Relaxed structures from a DFT study of the aqueous cleavage of the Sn-O bond of Sn(OH)3-OSn(OH)3 (a cluster model of SnO2) by HF2⁻ with NH4⁺; 3 further explicit waters, its parts already together

They can include metastable forms and fragments. Learned potentials proposed many of the starting structures.

The reactants' complex (2 F, 17 H, 1 N, 10 O and 2 Sn atoms, singlet), relaxed in B3LYP-D4 in a continuum of water:
32
pbc="F F F"
O 1.345 0.818 -1.487
Sn 1.205 -0.961 -0.555
O 2.764 -1.984 0.135
O -0.662 -1.633 -0.263
O 1.11 0.253 1.191
Sn -0.509 1.493 1.814
O -1.535 -0.239 1.959
O -2.002 2.742 2.372
O 0.605 2.202 3.31
F -2.436 2.126 -1.386
F -0.139 -1.153 -4.106
N -2.228 -0.541 -2.286
O 1.333 -1.917 -2.401
O 2.832 -0.99 2.865
O -0.457 2.258 -0.078
H 1.224 0.743 -2.448
H 2.929 -1.77 1.076
H -1.043 -1.245 0.564
H -2.475 -0.081 2.144
H -2.734 2.712 1.737
H 1.488 1.798 3.326
H 1.667 -0.115 1.923
H -1.618 -0.636 -3.116
H -2.373 0.461 -2.054
H -3.131 -0.992 -2.463
H -1.733 -1.007 -1.482
H 0.519 -1.511 -3.355
H 1.305 -2.885 -2.337
H 3.577 -0.48 3.219
H 2.492 -1.502 3.616
H 0.241 1.832 -0.647
H -1.563 2.2 -0.784

The products' complex (2 F, 17 H, 1 N, 10 O and 2 Sn atoms, singlet), relaxed in B3LYP-D4 in a continuum of water:
32
pbc="F F F"
O -0.489 4.205 -0.251
Sn 0.194 2.332 -0.104
O 0.159 1.236 -1.772
O 0.401 1.303 1.606
O -1.929 1.916 0.293
Sn -1.63 -1.943 0.104
O 0.187 -1.4 0.806
O -0.794 -3.611 -0.666
O -2.532 -0.406 1.124
F -3.475 -2.59 -0.429
F -1.534 -0.857 -1.62
N 2.031 -0.874 -1.164
O 3.9 0.756 0.224
O 2.183 2.799 -0.167
O -1.945 -3.152 2.019
H 0.251 4.818 -0.393
H -0.554 0.555 -1.742
H 1.314 1.365 1.93
H 0.188 -0.486 1.171
H -2.622 -2.795 2.62
H -3.498 -0.501 1.107
H -2.524 2.135 -0.443
H -2.181 0.965 0.615
H 1.507 -0.143 -1.68
H 2.319 -1.631 -1.789
H 2.857 -0.422 -0.719
H -1.467 -4.15 -1.11
H 4.756 0.98 -0.168
H 2.405 3.348 -0.936
H 1.377 -1.221 -0.412
H -2.181 -4.085 1.875
H 3.323 1.553 0.071

An intermediate (2 F, 17 H, 1 N, 10 O and 2 Sn atoms, singlet), relaxed in B3LYP-D4 in a continuum of water:
32
pbc="F F F"
O -0.561 -1.182 1.472
Sn -0.911 0.815 1.624
O -2.675 1.452 0.908
O 0.57 2.153 1.875
O -0.23 0.845 -0.402
Sn 1.578 0.253 -1.302
O 0.45 -0.916 -2.527
O 2.524 1.409 0.272
O 3.397 -0.33 -1.952
F 1.498 1.916 -2.425
F 3.547 -0.442 1.557
N -1.576 -2.071 -1.053
O -1.353 0.819 3.602
O -2.667 0.608 -1.651
O 1.74 -1.365 0.146
H -0.67 -1.643 2.32
H -3.346 1.489 1.609
H 0.767 2.308 2.813
H 1.017 -1.455 -3.101
H 1.842 1.803 0.898
H 3.805 0.362 -2.496
H -0.99 0.793 -1.034
H -2.371 -1.459 -1.283
H -0.775 -1.784 -1.674
H -1.827 -3.053 -1.194
H -1.297 -1.899 -0.066
H 3.047 0.736 0.855
H -2.026 0.153 3.815
H -2.952 0.977 -0.781
H -2.96 1.246 -2.319
H 0.907 -1.426 0.695
H 2.5 -1.114 0.798

An intermediate (2 F, 17 H, 1 N, 10 O and 2 Sn atoms, singlet), relaxed in B3LYP-D4 in a continuum of water:
32
pbc="F F F"
O -0.288 1.468 2.284
Sn 0.668 -0.249 1.867
O -0.23 -2.047 2.068
O 1.627 -0.479 3.642
O -0.359 -0.171 0.019
Sn -0.346 -1.48 -1.648
O 1.553 -2.01 -1.287
O -0.95 -3.058 -0.207
O -2.314 -1.024 -1.873
F -0.449 -2.843 -3.122
F 0.207 0.035 -2.897
N 1.648 1.818 -1.296
O -2.593 1.364 -0.656
O 2.307 -0.115 0.69
O -0.461 3.128 0.096
H -0.073 1.783 3.177
H 0.137 -2.571 2.797
H 2.208 0.278 3.824
H 1.97 -1.383 -0.659
H -0.701 -2.764 0.734
H -2.598 -1.157 -2.791
H -1.119 0.455 -0.01
H 2.061 1.17 -0.592
H 0.913 2.394 -0.822
H 2.37 2.419 -1.702
H 1.193 1.248 -2.033
H -2.676 0.538 -1.201
H -3.335 1.345 -0.034
H 3.13 -0.191 1.201
H -1.908 -3.224 -0.202
H -1.233 2.689 -0.312
H -0.358 2.633 0.945
